Relaxed crystal structures

HoTe3 (Cmcm), relaxed in r2SCAN+D4:
{"group": "Cmcm", "cell": {"a": 4.261, "b": 25.725, "c": 4.352}, "sites": [["Ho", "4c", 0, 0.1707, 0.25], ["Te", "4c", 0, 0.2939, 0.25], ["Te", "4c", 0, 0.5739, 0.25], ["Te", "4c", 0, 0.9259, 0.25]]}

HoTe3 (Cmcm), relaxed in r2SCAN+D3:
{"group": "Cmcm", "cell": {"a": 4.25, "b": 25.552, "c": 4.346}, "sites": [["Ho", "4c", 0, 0.1703, 0.25], ["Te", "4c", 0, 0.294, 0.25], ["Te", "4c", 0, 0.5731, 0.25], ["Te", "4c", 0, 0.9267, 0.25]]}

TbB (Cmcm), relaxed in r2SCAN+D4:
{"group": "Cmcm", "cell": {"a": 3.558, "b": 13.018, "c": 3.167}, "sites": [["Tb", "4c", 0, 0.1252, 0.25], ["B", "4c", 0, 0.4775, 0.25]]}

TbB (R-3m), relaxed in r2SCAN+D4:
{"group": "R-3m", "cell": {"a": 3.306, "c": 21.633}, "sites": [["Tb", "6c", 0, 0, 0.0869], ["B", "6c", 0, 0, 0.3329]]}

Tb (P63/mmc), no spin, relaxed in r2SCAN+D4:
{"group": "P6_3/mmc", "cell": {"a": 3.644, "c": 5.615}, "sites": [["Tb", "2c", "1/3", "2/3", 0.25]]}
